Relaxed structures from a DFT study of Sc on Ta's site at the stacking fault on (0001) in TaSi2 (P6222)

They can include metastable forms and reference structures, such as a clean host or a free molecule. Learned potentials proposed many of the starting structures, and made any amorphous part.

A guest at one site (ScSi96Ta47), relaxed in r2SCAN:
144
Lattice="9.5525 0 0 -4.7762 8.2727 0 -1.1941 2.0682 26.3505" pbc="T T T"
Si 1.135 0.655 1.039
Si 5.91 0.655 1.039
Ta -1.194 2.069 1.039
Ta 3.582 2.069 1.039
Si 1.254 3.482 1.039
Si 6.03 3.482 1.039
Si -1.254 4.791 1.039
Si 3.522 4.792 1.039
Ta -3.582 6.205 1.039
Ta 1.194 6.205 1.039
Si -1.135 7.618 1.039
Si 3.642 7.618 1.039
Si 0 1.31 3.224
Si 4.775 1.31 3.223
Si 2.389 2.826 3.224
Si 7.165 2.827 3.224
Ta 0 4.136 3.222
Ta 4.776 4.136 3.222
Si -2.389 5.446 3.223
Si 2.388 5.446 3.224
Si 0 6.963 3.223
Si 4.777 6.963 3.224
Ta -2.388 8.272 3.223
Ta 2.388 8.273 3.222
Si 3.64 0.655 5.408
Si 8.416 0.654 5.409
Ta 1.193 2.069 5.405
Ta 5.97 2.068 5.405
Si -1.252 3.481 5.409
Si 3.523 3.483 5.408
Si 1.253 4.79 5.408
Si 6.028 4.792 5.409
Ta -1.194 6.205 5.404
Ta 3.582 6.205 5.405
Si -3.641 7.62 5.41
Si 1.135 7.619 5.408
Si 1.132 0.66 7.596
Si 5.909 0.659 7.593
Ta 3.583 2.07 7.593
Ta 8.358 2.067 7.594
Si 1.256 3.477 7.594
Si 6.033 3.479 7.591
Si -1.258 4.795 7.591
Si 3.519 4.796 7.594
Ta -3.583 6.207 7.594
Ta 1.193 6.203 7.594
Si -1.134 7.614 7.593
Si 3.643 7.614 7.596
Si 0.006 1.288 9.782
Si 4.775 1.289 9.77
Si 2.385 2.842 9.777
Si 7.163 2.846 9.775
Ta -0.006 4.14 9.778
Ta 4.781 4.133 9.777
Si -2.389 5.426 9.774
Si 2.389 5.43 9.776
Si -0.002 6.984 9.771
Si 4.77 6.984 9.783
Ta -2.388 8.267 9.786
Ta 2.386 8.279 9.785
Ta 1.189 2.077 11.936
Ta 5.974 2.058 11.923
Ta -1.199 6.211 11.923
Ta 3.586 6.193 11.936
Si -1.207 3.348 11.975
Si 3.583 3.363 11.961
Si 1.193 4.907 11.961
Si 5.984 4.922 11.975
Si -3.59 7.48 11.988
Si 1.183 7.48 11.979
Si -1.183 9.063 11.98
Si 3.59 9.062 11.988
Si 2.389 1.32 14.223
Si 7.163 1.356 14.222
Si -0.041 2.762 14.22
Si 4.778 2.766 14.224
Ta -2.387 4.135 14.209
Sc 2.389 4.135 14.201
Si -0.001 5.504 14.223
Si 4.818 5.508 14.219
Si -2.386 6.914 14.222
Si 2.388 6.95 14.223
Ta -4.776 8.271 14.207
Ta 0.001 8.271 14.206
Si -3.601 7.502 16.443
Si 3.603 9.044 16.442
Ta 1.197 2.078 16.492
Ta 5.977 2.061 16.503
Si -1.221 3.376 16.457
Si 3.564 3.391 16.465
Si 1.214 4.88 16.465
Si 5.998 4.896 16.456
Ta -1.199 6.211 16.503
Ta 3.582 6.194 16.492
Si 1.17 7.507 16.454
Si -1.168 9.038 16.454
Si 2.457 2.73 18.649
Si 7.23 2.728 18.65
Si -2.453 5.546 18.65
Si 2.321 5.542 18.649
Si 4.839 6.862 18.644
Ta -2.387 8.271 18.649
Ta 2.387 8.275 18.649
Si -4.838 9.684 18.644
Ta -0.005 4.139 18.655
Ta 4.781 4.135 18.655
Si 0.07 6.863 18.652
Si -0.069 9.683 18.653
Si -0.057 2.719 20.833
Si 4.718 2.72 20.836
Ta -2.388 4.137 20.838
Ta 2.389 4.137 20.841
Si 0.059 5.553 20.836
Si 4.834 5.554 20.833
Si -2.445 6.855 20.832
Si 2.331 6.856 20.832
Ta -4.776 8.273 20.833
Ta 0 8.273 20.838
Si -2.33 9.69 20.832
Si 2.446 9.691 20.832
Ta 1.195 2.068 23.023
Ta 5.971 2.068 23.024
Si -1.192 3.379 23.02
Si 3.583 3.378 23.022
Si 1.193 4.895 23.022
Si 5.969 4.895 23.02
Ta -1.195 6.206 23.024
Ta 3.582 6.205 23.023
Si -3.582 7.516 23.019
Si 1.196 7.516 23.02
Si -1.195 9.031 23.021
Si 3.582 9.031 23.019
Si 2.447 2.725 25.205
Si 7.223 2.724 25.206
Ta -0.001 4.137 25.206
Ta 4.776 4.137 25.206
Si -2.448 5.55 25.206
Si 2.329 5.55 25.206
Si 0.059 6.861 25.206
Si 4.835 6.861 25.205
Ta -2.389 8.274 25.206
Ta 2.388 8.274 25.206
Si -4.836 9.686 25.205
Si -0.06 9.686 25.206

A guest at one site (ScSi96Ta47), relaxed in r2SCAN:
144
Lattice="9.5525 0 0 -4.7762 8.2727 0 -1.1941 2.0682 26.3505" pbc="T T T"
Si 1.135 0.655 1.036
Si 5.91 0.655 1.036
Ta -1.194 2.069 1.037
Ta 3.583 2.069 1.036
Si 1.254 3.481 1.036
Si 6.03 3.482 1.036
Si -1.254 4.792 1.037
Si 3.522 4.792 1.036
Ta -3.582 6.205 1.037
Ta 1.194 6.205 1.037
Si -1.135 7.618 1.037
Si 3.643 7.618 1.036
Si -0.001 1.309 3.221
Si 4.775 1.31 3.223
Si 2.389 2.826 3.222
Si 7.165 2.827 3.223
Ta 0 4.136 3.221
Ta 4.776 4.137 3.221
Si -2.388 5.447 3.224
Si 2.387 5.446 3.223
Si 0 6.962 3.224
Si 4.778 6.963 3.223
Ta -2.388 8.274 3.222
Ta 2.388 8.272 3.22
Si 3.64 0.653 5.409
Si 8.418 0.654 5.406
Ta 1.193 2.069 5.401
Ta 5.969 2.069 5.405
Si -1.253 3.485 5.409
Si 3.522 3.483 5.406
Si 1.253 4.79 5.409
Si 6.028 4.791 5.408
Ta -1.195 6.205 5.409
Ta 3.581 6.205 5.404
Si -3.642 7.62 5.41
Si 1.136 7.619 5.408
Si 1.131 0.662 7.598
Si 5.911 0.657 7.595
Ta 3.589 2.073 7.59
Ta 8.351 2.065 7.59
Si 1.257 3.474 7.598
Si 6.028 3.48 7.595
Si -1.254 4.793 7.602
Si 3.518 4.795 7.596
Ta -3.583 6.206 7.596
Ta 1.195 6.205 7.597
Si -1.135 7.616 7.602
Si 3.646 7.614 7.596
Si 0.006 1.331 9.774
Si 4.781 1.283 9.774
Si 2.381 2.804 9.775
Si 7.157 2.853 9.775
Ta -0.007 4.135 9.79
Ta 4.777 4.14 9.789
Si -2.39 5.423 9.782
Si 2.387 5.422 9.78
Si -0.001 6.985 9.783
Si 4.777 6.986 9.781
Ta -2.382 8.274 9.791
Ta 2.387 8.268 9.789
Ta 5.969 2.067 11.931
Ta -1.195 6.203 11.942
Ta 3.581 6.204 11.929
Sc 1.194 2.067 11.98
Si -1.226 3.342 11.993
Si 3.591 3.339 11.992
Si 1.202 4.946 11.992
Si 5.984 4.923 11.988
Si -3.59 7.461 11.993
Si 1.181 7.484 11.989
Si -1.162 9.066 11.994
Si 3.574 9.068 11.992
Si 2.431 1.335 14.248
Si 7.157 1.354 14.231
Si -0.042 2.798 14.249
Si 4.785 2.779 14.232
Ta 2.399 4.145 14.212
Ta 7.159 4.142 14.22
Si -0.002 5.49 14.228
Si 4.787 5.483 14.216
Si -2.385 6.916 14.228
Si 2.378 6.923 14.217
Ta 0.007 8.264 14.221
Ta 4.766 8.261 14.213
Si -1.218 3.37 16.446
Si 3.561 3.368 16.442
Si 1.216 4.902 16.441
Si 5.993 4.904 16.449
Si -3.602 7.507 16.442
Si 1.172 7.504 16.45
Si -1.168 9.038 16.445
Si 3.605 9.04 16.442
Ta 1.195 2.067 16.497
Ta 5.972 2.068 16.507
Ta -1.193 6.204 16.501
Ta 3.583 6.204 16.484
Si 2.46 2.729 18.642
Si 7.235 2.728 18.649
Ta 0.002 4.136 18.638
Ta 4.778 4.135 18.642
Si -2.458 5.545 18.645
Si 2.322 5.546 18.641
Si 0.071 6.864 18.646
Si 4.843 6.863 18.641
Ta -2.39 8.273 18.637
Ta 2.385 8.274 18.643
Si -4.848 9.681 18.642
Si -0.07 9.682 18.649
Si -0.055 2.721 20.825
Si 4.72 2.721 20.828
Ta -2.388 4.137 20.833
Ta 2.388 4.137 20.83
Si 0.057 5.551 20.826
Si 4.833 5.554 20.826
Si -2.444 6.858 20.826
Si 2.333 6.855 20.826
Ta -4.775 8.273 20.83
Ta 0.001 8.273 20.833
Si -2.332 9.689 20.825
Si 2.445 9.688 20.828
Ta 1.194 2.069 23.018
Ta 5.971 2.069 23.019
Si -1.192 3.378 23.016
Si 3.582 3.378 23.016
Si 1.194 4.894 23.016
Si 5.97 4.896 23.016
Ta -1.194 6.205 23.018
Ta 3.582 6.205 23.019
Si -3.582 7.515 23.016
Si 1.195 7.514 23.016
Si -1.195 9.031 23.017
Si 3.583 9.032 23.016
Si 2.447 2.724 25.202
Si 7.224 2.725 25.202
Ta -0.001 4.138 25.203
Ta 4.775 4.137 25.202
Si 2.328 5.55 25.202
Si -2.447 5.55 25.202
Si 0.058 6.86 25.202
Si 4.836 6.862 25.202
Ta -2.388 8.274 25.203
Ta 2.388 8.274 25.201
Si -4.835 9.687 25.202
Si -0.06 9.686 25.202

A guest at one site (ScSi96Ta47), relaxed in r2SCAN:
144
Lattice="9.5525 0 0 -4.7762 8.2727 0 -1.1941 2.0682 26.3505" pbc="T T T"
Si 1.134 0.655 1.035
Si 5.91 0.656 1.034
Ta -1.193 2.069 1.034
Ta 3.582 2.069 1.034
Si 1.254 3.481 1.034
Si 6.031 3.482 1.033
Si -1.254 4.793 1.034
Si 3.521 4.791 1.033
Ta -3.582 6.205 1.034
Ta 1.193 6.205 1.034
Si -1.135 7.618 1.034
Si 3.642 7.618 1.034
Si -0.002 1.307 3.22
Si 4.775 1.31 3.219
Si 2.39 2.826 3.221
Si 7.164 2.827 3.217
Ta 0 4.136 3.217
Ta 4.776 4.136 3.214
Si -2.39 5.447 3.22
Si 2.388 5.446 3.217
Si 0.002 6.966 3.22
Si 4.778 6.963 3.219
Ta -2.388 8.273 3.219
Ta 2.388 8.273 3.217
Si 3.639 0.656 5.407
Si 8.416 0.655 5.408
Ta 1.19 2.067 5.399
Ta 5.973 2.066 5.396
Si -1.256 3.483 5.404
Si 3.525 3.482 5.405
Si 1.255 4.79 5.403
Si 6.027 4.792 5.405
Ta -1.191 6.206 5.399
Ta 3.579 6.208 5.396
Si -3.64 7.618 5.407
Si 1.136 7.619 5.408
Si 1.133 0.66 7.603
Si 5.91 0.662 7.594
Ta -1.188 2.066 7.591
Ta 3.584 2.072 7.593
Si 1.246 3.471 7.591
Si 6.01 3.47 7.586
Si -1.248 4.801 7.591
Si 3.541 4.803 7.586
Ta 1.188 6.208 7.59
Ta 5.969 6.203 7.593
Si -1.134 7.614 7.603
Si 3.641 7.611 7.595
Si -0.002 1.289 9.781
Si 4.779 1.279 9.785
Si 2.372 2.852 9.778
Si 7.172 2.854 9.781
Ta 0 4.136 9.795
Sc 4.775 4.135 9.802
Si -2.375 5.42 9.777
Si 2.379 5.417 9.779
Si 0 6.983 9.782
Si 4.772 6.993 9.787
Ta -2.389 8.272 9.808
Ta 2.388 8.272 9.791
Ta 1.194 2.067 11.944
Ta 5.978 2.07 11.948
Ta -1.196 6.202 11.944
Ta 3.572 6.199 11.948
Si -1.198 3.342 11.999
Si 3.572 3.378 12.022
Si 1.199 4.928 11.999
Si 5.98 4.892 12.022
Si -3.594 7.475 11.994
Si 1.185 7.48 11.988
Si -1.183 9.068 11.994
Si 3.592 9.063 11.988
Si 2.393 1.35 14.231
Si 7.17 1.345 14.223
Si -0.003 2.781 14.229
Si 4.772 2.782 14.23
Ta -2.382 4.136 14.226
Ta 2.383 4.133 14.227
Si 0.004 5.489 14.229
Si 4.78 5.487 14.23
Si -2.393 6.92 14.232
Si 2.385 6.925 14.223
Ta -4.772 8.274 14.217
Ta -0.003 8.268 14.218
Si 1.217 4.905 16.449
Si 5.993 4.905 16.449
Si -3.605 7.506 16.449
Si 1.172 7.505 16.447
Si -1.171 9.039 16.448
Si 3.606 9.039 16.446
Ta 1.196 2.065 16.499
Ta 5.973 2.066 16.496
Si -1.215 3.367 16.45
Si 3.561 3.367 16.45
Ta -1.193 6.207 16.499
Ta 3.582 6.205 16.497
Si 2.458 2.727 18.645
Si 7.233 2.728 18.645
Ta 0 4.136 18.643
Ta 4.776 4.137 18.642
Si -2.457 5.546 18.646
Si 2.32 5.545 18.645
Si 0.071 6.864 18.646
Si 4.846 6.864 18.645
Ta -2.389 8.273 18.643
Ta 2.388 8.273 18.641
Si -4.846 9.682 18.646
Si -0.068 9.683 18.645
Si -0.056 2.721 20.827
Si 4.72 2.721 20.827
Ta -2.388 4.137 20.832
Ta 2.389 4.137 20.831
Si 0.057 5.553 20.827
Si 4.833 5.553 20.827
Si -2.444 6.856 20.827
Si 2.332 6.857 20.827
Ta -4.776 8.273 20.831
Ta 0 8.273 20.832
Si -2.331 9.689 20.828
Si 2.445 9.689 20.827
Ta 1.194 2.069 23.018
Ta 5.97 2.068 23.018
Si -1.194 3.379 23.015
Si 3.583 3.378 23.015
Si 1.194 4.895 23.015
Si 5.97 4.895 23.015
Ta -1.194 6.205 23.018
Ta 3.582 6.205 23.018
Si -3.582 7.515 23.015
Si 1.195 7.515 23.015
Si -1.194 9.032 23.015
Si 3.583 9.032 23.015
Si 2.448 2.725 25.201
Si 7.223 2.724 25.2
Ta -0.001 4.138 25.2
Ta 4.775 4.138 25.2
Si -2.448 5.55 25.2
Si 2.329 5.55 25.2
Si 0.059 6.861 25.2
Si 4.835 6.861 25.2
Ta -2.389 8.274 25.2
Ta 2.388 8.274 25.2
Si -4.836 9.687 25.201
Si -0.059 9.687 25.2

A guest at one site (ScSi96Ta47), relaxed in r2SCAN:
144
Lattice="9.5525 0 0 -4.7762 8.2727 0 -1.1941 2.0682 26.3505" pbc="T T T"
Si 1.119 0.646 1.039
Si 5.906 0.646 1.038
Ta -1.194 2.069 1.045
Sc 3.582 2.069 1.039
Si 1.258 3.492 1.038
Si 6.045 3.491 1.038
Si -1.253 4.792 1.038
Si 3.512 4.792 1.039
Ta -3.582 6.205 1.033
Ta 1.194 6.206 1.039
Si -1.124 7.617 1.038
Si 3.641 7.618 1.038
Si -0.002 1.313 3.234
Si 7.166 2.823 3.234
Ta -0.003 4.14 3.233
Ta 4.776 4.133 3.235
Si -2.387 5.448 3.225
Si 2.389 5.458 3.236
Si -0.001 6.95 3.237
Si 4.776 6.961 3.225
Ta -2.389 8.276 3.234
Ta 2.391 8.268 3.233
Si 4.776 1.335 3.253
Si 2.389 2.8 3.253
Si 3.64 0.655 5.423
Si 8.415 0.656 5.418
Ta 1.188 2.07 5.426
Ta 5.975 2.068 5.426
Si -1.252 3.481 5.419
Si 3.523 3.482 5.424
Si 1.253 4.79 5.421
Si 6.028 4.792 5.417
Ta -1.193 6.202 5.42
Ta 3.581 6.208 5.42
Si -3.641 7.619 5.418
Si 1.134 7.62 5.421
Si 1.132 0.657 7.607
Si 5.908 0.658 7.61
Ta -1.195 2.069 7.61
Ta 3.582 2.069 7.613
Si 1.254 3.478 7.61
Si 6.03 3.48 7.607
Si -1.256 4.793 7.606
Si 3.521 4.796 7.606
Ta -3.583 6.205 7.607
Ta 1.193 6.205 7.609
Si -1.135 7.614 7.607
Si 3.643 7.616 7.606
Si 0 1.286 9.788
Si 4.777 1.286 9.79
Si 2.386 2.85 9.791
Si 7.162 2.849 9.789
Ta -0.002 4.138 9.803
Ta 4.775 4.136 9.802
Si -2.389 5.424 9.787
Si 2.389 5.424 9.788
Si -0.003 6.984 9.789
Si 4.774 6.985 9.788
Ta -2.389 8.273 9.802
Ta 2.388 8.271 9.803
Ta 1.193 2.066 11.94
Ta 5.97 2.066 11.94
Ta -1.195 6.202 11.939
Ta 3.581 6.202 11.939
Si -1.205 3.341 11.991
Si 3.572 3.341 11.991
Si 1.206 4.929 11.991
Si 5.981 4.928 11.991
Si -3.593 7.477 11.991
Si 1.183 7.477 11.991
Si -1.183 9.065 11.991
Si 3.593 9.065 11.991
Si 7.168 1.35 14.223
Si 2.392 1.35 14.223
Si -0.003 2.782 14.223
Si 4.774 2.782 14.223
Ta 2.389 4.134 14.206
Ta 7.165 4.134 14.206
Si 0.004 5.487 14.222
Si 4.78 5.486 14.222
Si -2.391 6.919 14.223
Si 2.385 6.918 14.223
Ta -4.775 8.271 14.206
Ta 0 8.27 14.206
Si -1.217 3.369 16.441
Si 3.559 3.37 16.44
Si 1.219 4.903 16.439
Si 5.995 4.903 16.44
Si -3.606 7.506 16.44
Si 1.171 7.506 16.44
Si -1.168 9.04 16.439
Si 3.608 9.039 16.44
Ta 1.196 2.068 16.487
Ta 5.972 2.069 16.487
Ta -1.193 6.204 16.487
Ta 3.584 6.205 16.487
Si 2.458 2.727 18.635
Si 7.234 2.727 18.638
Ta 0 4.137 18.632
Ta 4.776 4.137 18.632
Si -2.456 5.547 18.637
Si 2.32 5.548 18.635
Si 0.069 6.863 18.637
Si 4.846 6.863 18.636
Ta -2.388 8.272 18.632
Ta 2.387 8.275 18.632
Si -4.844 9.683 18.637
Si -0.067 9.684 18.637
Si -0.058 2.722 20.818
Si 4.72 2.722 20.819
Ta -2.387 4.137 20.825
Ta 2.389 4.137 20.819
Si 0.057 5.552 20.819
Si 4.835 5.552 20.818
Si -2.447 6.859 20.819
Si 2.331 6.857 20.815
Ta -4.776 8.273 20.822
Ta 0.001 8.273 20.823
Si -2.33 9.69 20.815
Si 2.448 9.688 20.819
Ta 1.193 2.064 23.003
Ta 5.973 2.067 23.008
Si -1.193 3.379 23.011
Si 3.582 3.379 23.005
Si 1.195 4.895 23.006
Si 5.97 4.895 23.012
Ta -1.196 6.208 23.008
Ta 3.584 6.21 23.003
Si -3.582 7.517 23.01
Si 1.195 7.514 23.007
Si -1.194 9.033 23.008
Si 3.582 9.03 23.01
Si 2.425 2.738 25.176
Si 7.221 2.725 25.204
Ta 0.002 4.136 25.193
Ta 4.773 4.139 25.194
Si 2.351 5.537 25.176
Si -2.446 5.55 25.204
Si 0.048 6.866 25.192
Si 4.833 6.864 25.194
Ta -2.387 8.269 25.195
Ta 2.385 8.279 25.195
Si -4.834 9.684 25.195
Si -0.048 9.682 25.193

A guest at one site (ScSi96Ta47), relaxed in r2SCAN:
144
Lattice="9.5525 0 0 -4.7762 8.2727 0 -1.1941 2.0682 26.3505" pbc="T T T"
Si 1.136 0.655 1.037
Ta 3.586 2.071 1.048
Ta 8.356 2.067 1.048
Si 1.252 3.482 1.037
Si -1.242 4.796 1.049
Si 3.524 4.794 1.047
Ta -3.58 6.211 1.046
Ta 1.192 6.2 1.047
Si -1.146 7.614 1.049
Si 3.64 7.616 1.047
Si 5.933 0.668 1.065
Si 6.007 3.469 1.066
Si -0.001 1.31 3.23
Si 4.776 1.31 3.235
Si 2.389 2.826 3.229
Si 7.164 2.826 3.235
Ta 0.002 4.139 3.235
Ta 4.774 4.141 3.241
Si -2.389 5.445 3.234
Si 2.388 5.448 3.231
Si 0.001 6.964 3.234
Si 4.777 6.961 3.231
Ta -2.391 8.27 3.236
Ta 2.389 8.268 3.241
Si 3.64 0.656 5.42
Si 8.419 0.656 5.421
Ta 1.193 2.069 5.414
Ta 5.969 2.068 5.42
Si -1.253 3.482 5.42
Si 3.521 3.481 5.421
Si 1.255 4.792 5.419
Si 6.029 4.791 5.423
Ta -1.195 6.205 5.416
Ta 3.582 6.205 5.417
Si -3.644 7.618 5.419
Si 1.133 7.619 5.423
Si 1.134 0.66 7.604
Si 5.91 0.659 7.606
Ta -1.194 2.069 7.607
Ta 3.582 2.069 7.608
Si 1.253 3.477 7.604
Si 6.03 3.478 7.606
Si -1.254 4.795 7.604
Si 3.521 4.796 7.605
Ta -3.582 6.206 7.608
Ta 1.193 6.204 7.608
Si -1.135 7.614 7.605
Si 3.641 7.614 7.605
Si 0 1.286 9.786
Si 4.776 1.286 9.787
Si 2.386 2.85 9.787
Si 7.163 2.849 9.788
Ta -0.001 4.136 9.801
Ta 4.776 4.136 9.801
Si -2.388 5.422 9.786
Si 2.388 5.422 9.786
Si -0.002 6.986 9.788
Si 4.774 6.985 9.787
Ta -2.389 8.273 9.801
Ta 2.388 8.272 9.801
Ta 1.193 2.066 11.937
Ta 5.97 2.066 11.937
Ta -1.195 6.203 11.937
Ta 3.581 6.202 11.937
Si -1.205 3.341 11.989
Si 3.571 3.34 11.989
Si 1.205 4.929 11.989
Si 5.982 4.928 11.989
Si -3.593 7.477 11.989
Si 1.183 7.477 11.989
Si -1.183 9.065 11.989
Si 3.593 9.065 11.989
Si 2.392 1.35 14.22
Si 7.167 1.35 14.221
Si -0.003 2.783 14.221
Si 4.774 2.782 14.221
Ta -2.387 4.134 14.204
Ta 2.389 4.134 14.204
Si 0.004 5.486 14.22
Si 4.78 5.486 14.22
Si -2.391 6.919 14.221
Si 2.385 6.919 14.221
Ta -4.776 8.271 14.204
Ta 0.001 8.27 14.204
Si -1.217 3.369 16.439
Si 3.559 3.369 16.437
Si 1.219 4.903 16.438
Si 5.996 4.903 16.436
Si -3.606 7.507 16.439
Si 1.171 7.506 16.44
Si -1.168 9.038 16.438
Si 3.607 9.039 16.439
Ta 1.195 2.067 16.484
Ta 5.972 2.068 16.485
Ta -1.191 6.205 16.484
Ta 3.584 6.204 16.485
Si 2.459 2.726 18.631
Si 7.234 2.725 18.634
Ta 0 4.137 18.631
Ta 4.776 4.137 18.627
Si -2.457 5.548 18.631
Si 2.32 5.55 18.634
Si 0.07 6.861 18.635
Si 4.845 6.863 18.635
Ta -2.389 8.273 18.631
Ta 2.388 8.273 18.634
Si -4.845 9.686 18.635
Si -0.067 9.683 18.634
Si -0.054 2.722 20.82
Si 4.721 2.722 20.815
Ta -2.383 4.138 20.813
Ta 2.384 4.136 20.813
Si 0.055 5.552 20.82
Si 4.833 5.553 20.815
Si -2.445 6.857 20.817
Si 2.333 6.858 20.821
Ta -4.775 8.276 20.819
Ta 0 8.271 20.819
Si -2.33 9.69 20.817
Si 2.444 9.689 20.822
Ta 1.191 2.065 23.01
Ta 5.971 2.071 23.009
Si -1.193 3.382 23.006
Si 3.583 3.404 22.988
Si 1.193 4.892 23.007
Si 5.97 4.87 22.988
Ta -1.191 6.209 23.011
Ta 3.582 6.202 23.009
Si -3.583 7.528 23.005
Si 1.193 7.517 23.016
Si -1.193 9.019 23.005
Si 3.583 9.03 23.016
Si 2.451 2.715 25.203
Si 7.239 2.716 25.203
Ta -0.001 4.138 25.196
Sc 4.776 4.138 25.203
Si -2.452 5.56 25.204
Si 2.313 5.559 25.202
Si 0.059 6.861 25.203
Si 4.845 6.862 25.202
Ta -2.389 8.274 25.203
Ta 2.387 8.274 25.209
Si -4.836 9.686 25.203
Si -0.07 9.685 25.203
